Relaxed point defects in Ca2HgZnTe4 (I-42m)

Each is one defect in a periodic cell, named by the atoms that it adds and removes. Nearby atoms may have rearranged, and its site needn't be the most stable one. Unless it was free, the lattice is the bulk crystal's, which may come from another functional.

One Zn vacancy (Ca16Hg8Te32Zn7), relaxed in r2SCAN:
63
Lattice="-13.2016 0 0 -13.2016 -13.2016 0 6.6008 6.6008 13.864" pbc="T T T"
Zn -9.911 -9.912 0.026
Zn -3.29 -3.291 0.026
Hg -13.202 -6.602 0.1
Hg -6.601 -0.001 0.1
Te -14.968 -11.436 1.395
Te -11.436 -1.767 1.395
Te -18.066 -8.339 1.508
Te -8.338 -4.865 1.508
Te -21.607 -11.494 1.582
Te -11.493 -8.406 1.582
Te -14.91 -4.797 1.582
Te -4.796 -1.71 1.582
Ca -19.753 -9.97 3.439
Ca -16.434 -6.651 3.439
Ca -9.969 -6.552 3.439
Ca -6.65 -3.233 3.439
Ca -13.288 -10.01 3.466
Ca -13.115 -3.193 3.466
Ca -10.009 -0.087 3.466
Ca -3.192 0.086 3.466
Te -8.139 -8.14 5.316
Te -5.063 -5.063 5.316
Te -0.98 -0.981 5.299
Te 0.98 0.979 5.299
Te -14.805 -8.24 5.435
Te -11.599 -4.963 5.435
Te -8.24 -1.604 5.435
Te -4.962 1.602 5.435
Zn -13.202 -6.602 6.714
Zn -6.601 -0.001 6.714
Zn -6.601 -6.602 6.84
Hg -9.911 -3.291 7.303
Hg -3.29 3.289 7.303
Hg -9.49 -9.491 7.398
Hg -3.711 -3.712 7.398
Te -11.673 -8.118 8.434
Te -14.73 -5.085 8.434
Te -5.084 -1.529 8.434
Te -8.118 1.528 8.434
Te -18.32 -8.084 8.479
Te -8.083 -5.119 8.479
Te -11.646 -1.556 8.51
Te -1.555 1.554 8.51
Ca -16.473 -6.634 10.432
Ca -9.93 -6.569 10.432
Ca -13.194 -3.264 10.398
Ca -6.633 -3.273 10.432
Ca -9.939 -0.009 10.398
Ca -3.263 0.007 10.398
Ca -6.568 3.271 10.432
Ca -0.008 3.262 10.398
Te -4.843 -4.844 12.315
Te 4.843 4.842 12.315
Te -11.526 -4.869 12.361
Te -1.757 -1.758 12.376
Te -8.334 -1.677 12.361
Te -4.868 1.675 12.361
Te 1.757 1.756 12.376
Te -1.676 4.867 12.361
Hg -6.601 -6.602 13.823
Zn -9.936 -3.266 13.794
Hg 0 -0.001 13.841
Zn -3.266 3.265 13.794
